Relaxed structures: Fr2SnI4

Films of Fr2SnI4 were cut with (001) or (100) faces. Each has the bulk's composition, and bare surfaces. Indices refer to the conventional cell of the ordered crystal (I4/mmm). The in-plane lattice was held at the bulk's, and all atoms relaxed.

The (001) surface of Fr2SnI4 (I4/mmm), 9.6 Å film, relaxed in HSE06:
7
Lattice="6.2514 0 0 0 6.2514 0 0 0 19.2457" pbc="T T F"
I 3.126 3.126 6.46
Fr 0 0 6.933
I 3.126 0 9.623
I 0 3.126 9.623
Sn 3.126 3.126 9.623
Fr 0 0 12.312
I 3.126 3.126 12.786

The (100) surface of Fr2SnI4 (I4/mmm), 12.3 Å film, relaxed in HSE06:
28
Lattice="19.6423 0 0 0 6.2514 0 0 0 22.207" pbc="T T F"
I 0 0 6.318
I 9.821 0 6.385
Sn 9.821 3.126 6.571
I 6.659 3.126 6.843
I 12.983 3.126 6.843
Fr 2.863 3.126 6.913
Fr 16.779 3.126 6.913
Sn 0 0 9.328
Fr 7.132 0 9.327
Fr 12.51 0 9.327
I 3.173 0 9.372
I 16.469 0 9.372
I 9.821 3.126 9.522
I 0 3.126 9.584
I 9.821 0 12.623
I 0 0 12.685
I 6.648 3.126 12.835
I 12.994 3.126 12.835
Fr 2.689 3.126 12.88
Sn 9.821 3.126 12.879
Fr 16.953 3.126 12.88
Fr 6.958 0 15.294
Fr 12.684 0 15.294
I 3.162 0 15.364
I 16.48 0 15.364
Sn 0 0 15.636
I 0 3.126 15.822
I 9.821 3.126 15.889
